Relaxed structures from a DFT study of these cases:
- bis(acetylacetonato)dicarbonylruthenium adsorbed on a full inhibitor layer of (dimethylamino)trimethylsilane (bound by SiMe3(NMe2) → SiC5H14N* + ½ H2; 1.9 per nm²) on bare Ru(0001)
- the reaction Ru(acac)2(CO)2 → Ru(acac)(CO)2* + acac* (Ru(acac)2(CO)2 = bis(acetylacetonato)dicarbonylruthenium) at a full inhibitor layer of (dimethylamino)trimethylsilane (bound by SiMe3(NMe2) → SiC5H14N* + ½ H2; 1.9 per nm²) on bare Ru(0001)
- the reaction Ru(acac)2(CO)2 → Ru(acac)2(CO)* + CO* (Ru(acac)2(CO)2 = bis(acetylacetonato)dicarbonylruthenium) at a full inhibitor layer of (dimethylamino)trimethylsilane (bound by SiMe3(NMe2) → SiC5H14N* + ½ H2; 1.9 per nm²) on bare Ru(0001)
- the reaction [C5H14NSi]* + Ru(acac)2(CO)2 → acac* + [C5H14NSi]Ru(acac)(CO)2* (Ru(acac)2(CO)2 = bis(acetylacetonato)dicarbonylruthenium) at a full inhibitor layer of (dimethylamino)trimethylsilane (bound by SiMe3(NMe2) → SiC5H14N* + ½ H2; 1.9 per nm²) on bare Ru(0001)
- bis(acetylacetonato)dicarbonylruthenium adsorbed on a full inhibitor layer of (dimethylamino)trimethylsilane (bound by SiMe3(NMe2) → SiC5H14N* + ½ H2; 1.9 per nm²), less one molecule per cell, on bare Ru(0001)
- the reaction Ru(acac)2(CO)2 → Ru(acac)2(CO)* + CO* (Ru(acac)2(CO)2 = bis(acetylacetonato)dicarbonylruthenium) at a full inhibitor layer of (dimethylamino)trimethylsilane (bound by SiMe3(NMe2) → SiC5H14N* + ½ H2; 1.9 per nm²), less one molecule per cell, on bare Ru(0001)

They can include metastable forms and reference structures, such as a clean host or a free molecule. Learned potentials proposed many of the starting structures, and made any amorphous part.

A slab (C27H56N3O6Ru101Si3), relaxed in r2SCAN+rVV10 with the first 50 atoms held:
196
Lattice="13.485 0 0 -6.7425 11.6784 0 0 0 30" pbc="T T F"
Ru 0 1.557 6
Ru 2.697 1.557 6
Ru 5.394 1.557 6
Ru 8.091 1.557 6
Ru 10.788 1.557 6
Ru -1.349 3.893 6
Ru 1.348 3.893 6
Ru 4.045 3.893 6
Ru 6.742 3.893 6
Ru 9.439 3.893 6
Ru -2.697 6.229 6
Ru 0 6.229 6
Ru 2.697 6.229 6
Ru 5.394 6.229 6
Ru 8.091 6.229 6
Ru -4.046 8.564 6
Ru -1.349 8.564 6
Ru 1.348 8.564 6
Ru 4.045 8.564 6
Ru 6.742 8.564 6
Ru -5.394 10.9 6
Ru -2.697 10.9 6
Ru 0 10.9 6
Ru 2.697 10.9 6
Ru 5.394 10.9 6
Ru 1.348 0.779 8.126
Ru 4.045 0.779 8.126
Ru 6.742 0.779 8.126
Ru 9.439 0.779 8.126
Ru 12.136 0.779 8.126
Ru 0 3.114 8.126
Ru 2.697 3.114 8.126
Ru 5.394 3.114 8.126
Ru 8.091 3.114 8.126
Ru 10.788 3.114 8.126
Ru -1.349 5.45 8.126
Ru 1.348 5.45 8.126
Ru 4.045 5.45 8.126
Ru 6.742 5.45 8.126
Ru 9.439 5.45 8.126
Ru -2.697 7.786 8.126
Ru 0 7.786 8.126
Ru 2.697 7.786 8.126
Ru 5.394 7.786 8.126
Ru 8.091 7.786 8.126
Ru -4.046 10.121 8.126
Ru -1.349 10.121 8.126
Ru 1.348 10.121 8.126
Ru 4.045 10.121 8.126
Ru 6.742 10.121 8.126
Ru 6.735 3.893 10.245
Ru -2.691 6.22 10.249
Ru -4.062 8.552 10.233
Ru 4.04 8.559 10.245
Ru 6.733 8.564 10.234
Ru -5.405 10.909 10.241
Ru -2.694 10.913 10.22
Ru 5.391 10.899 10.245
Ru 8.093 1.549 10.257
Ru -0.003 1.567 10.261
Ru 2.686 1.559 10.254
Ru 5.398 1.555 10.26
Ru 10.797 1.56 10.256
Ru -1.337 3.895 10.258
Ru 1.34 3.891 10.255
Ru 4.045 3.891 10.25
Ru 9.451 3.902 10.257
Ru 0.002 6.227 10.254
Ru 2.705 6.229 10.259
Ru 5.4 6.222 10.258
Ru 8.067 6.239 10.251
Ru -1.339 8.56 10.259
Ru 1.355 8.568 10.254
Ru 0.015 10.899 10.275
Ru 2.689 10.896 10.254
Ru 12.121 0.746 12.281
Ru 4.022 0.753 12.334
Ru 9.479 0.796 12.305
Ru 2.692 3.13 12.296
Ru 5.359 3.102 12.284
Ru 8.123 3.101 12.274
Ru 4.015 5.435 12.294
Ru 1.389 5.456 12.309
Ru 9.435 5.457 12.266
Ru 0.004 7.749 12.301
Ru 2.713 7.748 12.287
Ru -2.669 7.776 12.284
Ru 5.381 7.786 12.296
Ru 8.124 7.788 12.324
Ru -4.025 10.119 12.251
Ru -1.372 10.127 12.287
Ru 4.073 10.124 12.273
Ru 6.718 10.115 12.276
Ru 1.309 0.788 12.398
Ru 6.757 0.785 12.371
Ru 0.016 3.122 12.385
Ru 10.767 3.098 12.356
Ru 6.757 5.413 12.379
Ru -1.345 5.507 12.394
Ru 1.378 10.094 12.395
C -1.408 3.982 13.711
C -2.945 11.072 14.025
H -3.69 10.196 14.124
H 8.029 3.38 14.432
C 8.635 7.558 14.373
H -2.029 10.609 14.446
H 10.243 0.843 14.546
C 6.746 0.854 14.523
H 9.478 6.86 14.505
H 4.998 7.632 14.505
N 6.953 5.212 14.642
H 0.53 8.034 14.649
H -5.818 10.102 14.603
N 1.22 0.534 14.695
H 5.604 3.6 14.703
H 2.862 8.32 14.719
N 1.498 9.928 14.678
H 3.624 9.929 14.688
H 6.184 11.085 14.665
H 9.052 4.795 14.777
H -4.495 8.479 14.845
H 5.764 0.526 14.862
H 6.84 1.886 14.877
H 3.407 2.875 14.911
O -1.495 3.865 14.947
H 4.859 5.184 14.927
H -0.542 1.647 15.033
C 8.084 4.335 14.99
H -0.542 9.411 14.986
C -6.275 10.993 15.047
H 0.938 2.61 15.087
C 2.785 9.35 15.092
C 5.736 4.584 15.169
C 0.45 9.006 15.166
Si 2.927 0.446 15.3
Si 7.254 6.854 15.349
C 0.501 1.647 15.352
C 5.635 7.773 15.398
Si 1.292 11.585 15.414
C 9.692 0.763 15.499
H 5.805 8.845 15.51
H 2.897 5.994 15.554
C 3.523 2.151 15.723
H 9.557 1.791 15.853
O -2.23 7.768 15.89
H 4.581 2.097 15.987
H 8.071 4.073 16.054
C -1.985 6.645 16.073
H 7.156 10.854 16.136
H 10.365 0.263 16.202
H 0.563 8.802 16.239
H 2.875 9.318 16.19
H 5.8 4.436 16.259
O 0.508 5.61 16.269
H 5.038 7.438 16.251
H 0.52 1.524 16.441
H 2.972 2.517 16.594
C 2.775 5.945 16.641
Ru -1.404 5.036 16.677
H -4.029 10.116 16.806
C -3.802 11.178 16.925
C 1.503 5.215 16.951
H 2.689 6.973 17.003
H 3.647 5.477 17.096
C 7.767 6.638 17.143
O 10.293 4.196 17.223
H 8.762 6.198 17.233
C 0.763 11.309 17.202
H -0.219 10.837 17.278
H -2.795 11.244 17.349
H 7.809 7.628 17.611
H 7.436 0.607 17.691
O -0.695 3.365 17.704
H 7.065 6.038 17.729
H -4.49 11.603 17.662
H 1.471 10.706 17.78
C 1.515 4.204 17.927
C 0.462 3.337 18.229
H 7.897 3.575 18.159
H 9.026 2.247 18.391
H 2.452 4.041 18.442
C 9.936 4.164 18.443
O -1.108 5.94 18.469
C 8.772 3.254 18.729
H 0.285 1.304 18.857
C 0.673 2.247 19.246
H 1.718 2.131 19.528
C 10.508 4.874 19.507
C -1.856 5.712 19.471
H 8.515 3.227 19.786
H 0.087 2.483 20.139
H 10.032 4.756 20.471
H -1.689 7.5 20.614
C -1.442 6.441 20.72
H -0.36 6.37 20.836
H -1.937 6.053 21.608

A slab (C27H56N3O6Ru101Si3), relaxed in r2SCAN+rVV10 with the first 50 atoms held:
196
Lattice="13.485 0 0 -6.7425 11.6784 0 0 0 30" pbc="T T F"
Ru 0 1.557 6
Ru 2.697 1.557 6
Ru 5.394 1.557 6
Ru 8.091 1.557 6
Ru 10.788 1.557 6
Ru -1.349 3.893 6
Ru 1.348 3.893 6
Ru 4.045 3.893 6
Ru 6.742 3.893 6
Ru 9.439 3.893 6
Ru -2.697 6.229 6
Ru 0 6.229 6
Ru 2.697 6.229 6
Ru 5.394 6.229 6
Ru 8.091 6.229 6
Ru -4.046 8.564 6
Ru -1.349 8.564 6
Ru 1.348 8.564 6
Ru 4.045 8.564 6
Ru 6.742 8.564 6
Ru -5.394 10.9 6
Ru -2.697 10.9 6
Ru 0 10.9 6
Ru 2.697 10.9 6
Ru 5.394 10.9 6
Ru 1.348 0.779 8.126
Ru 4.045 0.779 8.126
Ru 6.742 0.779 8.126
Ru 9.439 0.779 8.126
Ru 12.136 0.779 8.126
Ru 0 3.114 8.126
Ru 2.697 3.114 8.126
Ru 5.394 3.114 8.126
Ru 8.091 3.114 8.126
Ru 10.788 3.114 8.126
Ru -1.349 5.45 8.126
Ru 1.348 5.45 8.126
Ru 4.045 5.45 8.126
Ru 6.742 5.45 8.126
Ru 9.439 5.45 8.126
Ru -2.697 7.786 8.126
Ru 0 7.786 8.126
Ru 2.697 7.786 8.126
Ru 5.394 7.786 8.126
Ru 8.091 7.786 8.126
Ru -4.046 10.121 8.126
Ru -1.349 10.121 8.126
Ru 1.348 10.121 8.126
Ru 4.045 10.121 8.126
Ru 6.742 10.121 8.126
Ru -1.346 3.897 10.234
Ru 1.34 3.899 10.236
Ru 4.052 3.89 10.249
Ru 9.452 3.901 10.247
Ru -2.685 6.229 10.237
Ru 0.001 6.236 10.243
Ru -4.06 8.554 10.248
Ru 4.043 8.557 10.244
Ru 6.733 8.571 10.224
Ru -5.406 10.91 10.248
Ru -2.697 10.912 10.225
Ru 5.391 10.901 10.245
Ru 0.002 1.556 10.256
Ru 2.694 1.555 10.255
Ru 5.398 1.555 10.257
Ru 8.088 1.55 10.261
Ru 10.791 1.562 10.264
Ru 6.736 3.896 10.252
Ru 2.7 6.224 10.267
Ru 5.405 6.228 10.259
Ru 8.075 6.229 10.257
Ru -1.345 8.554 10.259
Ru 1.353 8.57 10.268
Ru 0.011 10.904 10.278
Ru 2.687 10.897 10.258
Ru 4.015 0.745 12.345
Ru 9.471 0.799 12.305
Ru 12.113 0.773 12.278
Ru -0.009 3.111 12.284
Ru 2.714 3.141 12.284
Ru 5.357 3.1 12.285
Ru 8.112 3.109 12.285
Ru 10.792 3.104 12.285
Ru 1.389 5.445 12.299
Ru 4.031 5.444 12.298
Ru 9.448 5.469 12.29
Ru 2.726 7.746 12.291
Ru -2.699 7.794 12.296
Ru 0.017 7.776 12.303
Ru 5.396 7.797 12.288
Ru 8.124 7.764 12.327
Ru -4.049 10.128 12.279
Ru -1.375 10.116 12.287
Ru 4.082 10.116 12.276
Ru 6.727 10.097 12.274
Ru 1.312 0.816 12.377
Ru 6.74 0.785 12.373
Ru 6.74 5.422 12.398
Ru 1.378 10.094 12.393
Ru -1.307 5.436 12.519
C 9.11 7.069 14.101
H -3.906 10.273 14.15
C -3.095 11.107 14.069
H 9.566 6.027 14.209
C -1.039 5.152 14.288
C 6.654 0.773 14.524
H 10.224 0.827 14.478
H 7.549 3.282 14.466
H -3.576 7.706 14.532
H -2.221 10.589 14.508
H 12.703 0.042 14.693
N 1.167 0.859 14.688
H -0.355 2.319 14.722
N 6.931 5.295 14.701
H 0.565 8.054 14.656
H 2.926 8.375 14.742
H 5.716 8.383 14.698
N 1.517 9.953 14.676
H 3.644 10.002 14.684
H 7.266 10.523 14.73
H 5.727 0.29 14.83
H 6.575 1.79 14.915
H 1.285 2.978 14.904
H 5.228 4.087 14.927
H 4.891 5.817 14.931
H 3.636 2.826 14.961
H 8.847 4.372 14.993
H -0.517 9.427 15.001
C 7.785 4.156 15.097
C 2.818 9.409 15.1
C -6.533 11.501 15.11
C 0.632 2.149 15.177
C 0.48 9.024 15.177
Si 2.829 0.519 15.341
C 5.594 5.055 15.272
Si 7.672 6.842 15.282
C 9.648 0.836 15.421
O -0.806 4.869 15.421
Si 1.273 11.607 15.399
C 6.31 8.085 15.57
H 9.48 1.891 15.658
C 3.621 2.131 15.806
H 6.751 8.989 15.995
H 4.653 1.957 16.12
H 7.59 3.867 16.139
H 10.315 0.424 16.187
H 0.608 8.818 16.245
H 2.908 9.401 16.196
H 6.863 11.454 16.205
H 0.49 2.14 16.265
H 5.641 7.676 16.334
H 5.626 5.041 16.373
H 3.404 6.887 16.5
H 3.084 2.604 16.632
O -2.271 8.175 16.661
H -4.456 10.182 16.736
C -1.774 7.158 16.929
C -4.062 11.185 16.917
H 9.155 5.861 17.047
C 8.311 6.549 17.019
C 0.819 11.348 17.21
O 0.903 6.454 17.269
H -0.161 10.88 17.329
H -3.057 11.056 17.331
Ru -0.955 5.608 17.411
H 8.652 7.498 17.44
O 10.832 4.488 17.582
C 3.195 6.768 17.565
H 7.517 0.65 17.694
C 1.963 5.921 17.723
H 7.521 6.168 17.675
H -4.674 11.665 17.684
H 1.547 10.747 17.765
H 9.383 2.48 17.949
H 3.009 7.763 17.974
O -0.121 3.829 18.086
H 4.065 6.331 18.052
C 2.091 4.661 18.325
H 8.28 3.773 18.419
C 1.08 3.709 18.481
H 0.819 1.607 18.74
C 9.196 3.245 18.702
C 10.34 4.221 18.722
H 3.075 4.394 18.688
H 2.453 2.181 19.184
C 1.391 2.419 19.19
O -0.887 6.138 19.347
H 9.035 2.78 19.673
C -2.75 4.765 19.953
H 1.061 2.503 20.23
C -1.703 5.659 20.199
H 10.175 4.439 20.818
C -1.457 6.135 21.604
H -1.586 7.218 21.643
H -0.421 5.926 21.879
H -2.126 5.667 22.321

A slab (C15H42N3Ru100Si3), relaxed in r2SCAN+rVV10 with the first 50 atoms held:
163
Lattice="13.485 0 0 -6.7425 11.6784 0 0 0 25" pbc="T T F"
Ru 0 1.557 6
Ru 2.697 1.557 6
Ru 5.394 1.557 6
Ru 8.091 1.557 6
Ru 10.788 1.557 6
Ru -1.349 3.893 6
Ru 1.348 3.893 6
Ru 4.045 3.893 6
Ru 6.742 3.893 6
Ru 9.439 3.893 6
Ru -2.697 6.229 6
Ru 0 6.229 6
Ru 2.697 6.229 6
Ru 5.394 6.229 6
Ru 8.091 6.229 6
Ru -4.046 8.564 6
Ru -1.349 8.564 6
Ru 1.348 8.564 6
Ru 4.045 8.564 6
Ru 6.742 8.564 6
Ru -5.394 10.9 6
Ru -2.697 10.9 6
Ru 0 10.9 6
Ru 2.697 10.9 6
Ru 5.394 10.9 6
Ru 1.348 0.779 8.126
Ru 4.045 0.779 8.126
Ru 6.742 0.779 8.126
Ru 9.439 0.779 8.126
Ru 12.136 0.779 8.126
Ru 0 3.114 8.126
Ru 2.697 3.114 8.126
Ru 5.394 3.114 8.126
Ru 8.091 3.114 8.126
Ru 10.788 3.114 8.126
Ru -1.349 5.45 8.126
Ru 1.348 5.45 8.126
Ru 4.045 5.45 8.126
Ru 6.742 5.45 8.126
Ru 9.439 5.45 8.126
Ru -2.697 7.786 8.126
Ru 0 7.786 8.126
Ru 2.697 7.786 8.126
Ru 5.394 7.786 8.126
Ru 8.091 7.786 8.126
Ru -4.046 10.121 8.126
Ru -1.349 10.121 8.126
Ru 1.348 10.121 8.126
Ru 4.045 10.121 8.126
Ru 6.742 10.121 8.126
Ru -0.01 1.561 10.245
Ru 5.397 1.56 10.232
Ru 9.443 3.894 10.25
Ru 0.002 6.229 10.246
Ru 2.697 6.225 10.247
Ru 8.085 6.242 10.222
Ru -1.342 8.561 10.219
Ru 4.039 8.567 10.245
Ru -5.405 10.893 10.242
Ru -2.694 10.916 10.25
Ru 2.703 1.572 10.252
Ru 8.093 1.555 10.25
Ru 10.784 1.554 10.266
Ru -1.347 3.889 10.252
Ru 1.355 3.885 10.26
Ru 4.042 3.882 10.255
Ru 6.737 3.895 10.253
Ru -2.694 6.227 10.262
Ru 5.391 6.221 10.259
Ru -4.053 8.553 10.274
Ru 1.351 8.563 10.254
Ru 6.751 8.562 10.251
Ru 0.012 10.899 10.257
Ru 2.693 10.899 10.255
Ru 5.394 10.898 10.258
Ru 1.342 0.752 12.298
Ru 3.994 0.768 12.335
Ru 6.725 0.804 12.285
Ru 9.446 0.808 12.3
Ru 12.123 0.774 12.301
Ru -0.034 3.125 12.296
Ru 5.423 3.096 12.292
Ru 8.092 3.064 12.291
Ru 10.793 3.108 12.308
Ru -1.337 5.412 12.294
Ru 6.729 5.441 12.33
Ru 9.445 5.445 12.319
Ru 1.331 5.48 12.281
Ru 4.039 5.464 12.293
Ru 2.718 7.744 12.286
Ru -2.655 7.784 12.321
Ru -0.019 7.79 12.345
Ru 5.36 7.806 12.293
Ru -4.065 10.12 12.289
Ru -1.344 10.119 12.296
Ru 4.083 10.128 12.295
Ru 6.723 10.087 12.302
Ru 2.704 3.148 12.399
Ru 8.078 7.767 12.394
Ru 1.392 10.105 12.387
C 8.077 6.304 13.973
C -1.131 8.659 14.011
C 2.766 0.297 14.054
H 8.978 5.576 14.14
H -1.473 9.773 14.14
H 1.622 0.482 14.167
H 7.167 5.596 14.175
H -1.999 8.091 14.434
H -3.886 10.959 14.488
N 2.663 3.17 14.72
H 0.901 4.338 14.738
N 1.448 9.99 14.709
H 6.927 0 14.842
H 8.656 0.366 14.843
H 0.617 2.595 14.845
H 3.123 5.225 14.814
H 5.492 7.515 14.841
H 3.093 8.647 14.842
H 3.523 10.367 14.834
H 5.733 2.074 14.997
H 4.531 4.165 14.951
H 1.702 6.783 14.966
C 1.274 3.407 15.174
C 3.487 4.283 15.24
C 2.795 9.632 15.204
C 1.155 11.347 15.215
Si 3.283 1.571 15.318
Si 0.226 8.758 15.285
H 7.826 9.473 15.27
H -3.952 9.063 15.465
Si 8.128 7.041 15.73
C 5.073 1.737 15.801
C 1.045 7.155 15.754
C -4.957 8.863 15.845
H 0.258 6.408 15.898
C 5.433 7.422 15.934
H 5.425 0.761 16.141
H -3.089 6.177 16.093
H 4.506 6.88 16.163
H 1.222 3.486 16.268
H 3.415 4.35 16.337
H 5.339 8.441 16.349
H 2.828 9.643 16.305
H 1.158 11.379 16.313
N 6.582 6.706 16.452
H 5.164 2.426 16.646
H 9.219 5.045 16.746
C 9.458 6.107 16.655
H 1.606 7.247 16.688
H -1.155 10.296 16.723
H 1.329 0.974 16.788
C 2.399 1.148 16.923
H -4.994 9.177 16.895
C -0.551 9.399 16.874
H 2.833 0.221 17.311
H -1.219 8.617 17.252
H 2.528 1.913 17.694
H 9.636 6.512 17.654
H 0.181 9.609 17.658
C 6.462 6.459 17.876
H 5.556 5.875 18.079
H 7.314 5.889 18.243
H 6.388 7.387 18.466

A slab (C27H56N3O6Ru101Si3), relaxed in r2SCAN+rVV10 with the first 50 atoms held:
196
Lattice="13.485 0 0 -6.7425 11.6784 0 0 0 30" pbc="T T F"
Ru 0 1.557 6
Ru 2.697 1.557 6
Ru 5.394 1.557 6
Ru 8.091 1.557 6
Ru 10.788 1.557 6
Ru -1.349 3.893 6
Ru 1.348 3.893 6
Ru 4.045 3.893 6
Ru 6.742 3.893 6
Ru 9.439 3.893 6
Ru -2.697 6.229 6
Ru 0 6.229 6
Ru 2.697 6.229 6
Ru 5.394 6.229 6
Ru 8.091 6.229 6
Ru -4.046 8.564 6
Ru -1.349 8.564 6
Ru 1.348 8.564 6
Ru 4.045 8.564 6
Ru 6.742 8.564 6
Ru -5.394 10.9 6
Ru -2.697 10.9 6
Ru 0 10.9 6
Ru 2.697 10.9 6
Ru 5.394 10.9 6
Ru 1.348 0.779 8.126
Ru 4.045 0.779 8.126
Ru 6.742 0.779 8.126
Ru 9.439 0.779 8.126
Ru 12.136 0.779 8.126
Ru 0 3.114 8.126
Ru 2.697 3.114 8.126
Ru 5.394 3.114 8.126
Ru 8.091 3.114 8.126
Ru 10.788 3.114 8.126
Ru -1.349 5.45 8.126
Ru 1.348 5.45 8.126
Ru 4.045 5.45 8.126
Ru 6.742 5.45 8.126
Ru 9.439 5.45 8.126
Ru -2.697 7.786 8.126
Ru 0 7.786 8.126
Ru 2.697 7.786 8.126
Ru 5.394 7.786 8.126
Ru 8.091 7.786 8.126
Ru -4.046 10.121 8.126
Ru -1.349 10.121 8.126
Ru 1.348 10.121 8.126
Ru 4.045 10.121 8.126
Ru 6.742 10.121 8.126
Ru 10.798 1.537 10.243
Ru -0.015 1.555 10.247
Ru 5.402 1.551 10.235
Ru -1.333 3.904 10.222
Ru 9.421 3.892 10.231
Ru -2.686 6.22 10.242
Ru 8.072 6.236 10.242
Ru -1.34 8.572 10.25
Ru 6.742 8.557 10.233
Ru 5.389 10.881 10.245
Ru 8.106 1.549 10.262
Ru 2.7 1.579 10.256
Ru 1.347 3.893 10.256
Ru 4.043 3.883 10.258
Ru 6.73 3.901 10.254
Ru 0 6.228 10.255
Ru 2.696 6.231 10.253
Ru 5.396 6.239 10.256
Ru -4.059 8.57 10.251
Ru 1.351 8.568 10.267
Ru 4.042 8.577 10.263
Ru -5.391 10.903 10.255
Ru -2.677 10.905 10.255
Ru 0.02 10.892 10.264
Ru 2.691 10.883 10.269
Ru 1.381 0.814 12.311
Ru 3.983 0.792 12.322
Ru 6.733 0.759 12.279
Ru 12.171 0.766 12.301
Ru 5.396 3.095 12.298
Ru 8.053 3.124 12.307
Ru 10.783 3.109 12.306
Ru -1.33 5.454 12.31
Ru 1.352 5.486 12.269
Ru 4.06 5.474 12.28
Ru 6.705 5.452 12.289
Ru 9.415 5.471 12.258
Ru -2.715 7.772 12.272
Ru 0 7.762 12.292
Ru 2.717 7.762 12.303
Ru 5.398 7.758 12.276
Ru -4.03 10.133 12.273
Ru -1.365 10.131 12.334
Ru 6.774 10.1 12.3
Ru 9.501 0.805 12.378
Ru -0.027 3.083 12.395
Ru 2.682 3.2 12.389
Ru 8.145 7.727 12.371
Ru 1.326 10.069 12.396
Ru 4.106 10.155 12.383
C 9.539 2.329 13.86
C -1.38 3.667 13.886
H 6.725 9.07 13.995
H 9.523 5.819 14.109
C 9.317 6.966 14.07
C 2.821 0.695 14.187
H 6.012 2.914 14.221
H -3.101 7.384 14.179
H 1.743 1.04 14.297
H 6.959 10.914 14.308
O 8.543 2.827 14.424
O -1.375 4.813 14.411
H -0.107 6.974 14.365
C -1.664 10.183 14.444
Ru 11.42 1.939 14.531
H 4.494 4.798 14.499
H 6.56 6.488 14.484
O 4.442 10.492 14.55
H 2.014 7.862 14.554
N 1.253 9.826 14.642
H 7.58 0.206 14.684
N 2.799 3.533 14.686
H -2.629 9.737 14.711
H -3.887 11.395 14.678
H 2.944 5.632 14.799
C 6.717 9.926 14.752
H -1.702 11.225 14.774
H 0.95 4.513 14.931
H 3.228 9.118 14.944
H 2.561 11.48 14.876
C 3.543 4.749 15.045
C 5.515 2.391 15.07
C 2.215 8.792 15.11
C 1.55 11.193 15.149
H 6.08 1.464 15.193
Si 3.679 2.041 15.169
H 0.879 2.765 15.191
C 1.484 3.655 15.346
C -0.413 7.47 15.307
C 5.353 10.023 15.331
Si -0.333 9.328 15.355
H 7.504 9.652 15.448
C 6.329 6.295 15.542
H -1.426 7.114 15.494
O -0.565 1.175 15.722
H 6.284 5.203 15.687
H 5.328 6.712 15.727
H 5.776 3.026 15.925
Si 8.982 6.995 15.958
H 3.77 4.782 16.122
H 0.233 7.04 16.078
O 10.268 1.881 16.25
H 2.097 8.578 16.177
H 1.479 11.264 16.232
H 9.419 4.575 16.27
H -4.13 9.465 16.293
H 1.612 3.819 16.425
N 7.302 6.926 16.39
H -2.568 5.469 16.454
C 9.849 5.498 16.678
C 5.223 9.611 16.655
H 1.411 0.159 16.78
C -3.824 8.535 16.776
H -2.736 8.524 16.812
C 12.92 0.965 16.987
C 3.515 1.818 17.033
H 6.123 9.148 17.04
C -0.286 9.807 17.178
H 3.794 0.798 17.317
H -0.595 10.844 17.331
H 2.513 1.999 17.41
O 3.114 10.397 17.43
C 0.647 0.274 17.544
C 10.615 1.668 17.453
H 4.198 2.496 17.55
H 0.711 9.695 17.611
C 4.181 9.802 17.614
H -0.97 9.174 17.749
H 9.728 5.473 17.765
C 7.01 6.647 17.787
H -4.179 8.575 17.811
C 11.89 1.281 17.864
H 7.095 10.963 17.9
H 7.066 5.571 18.018
H 5.996 6.985 18.027
H 8.808 2.559 18.148
H 1.053 0.82 18.397
H 8.982 0.823 18.471
C 9.508 1.783 18.457
H 7.702 7.169 18.451
H 12.044 1.072 18.915
C 4.442 9.235 19.003
H 3.931 8.271 19.093
H 5.499 9.076 19.219
H 9.886 1.985 19.458
H 4.005 9.903 19.746
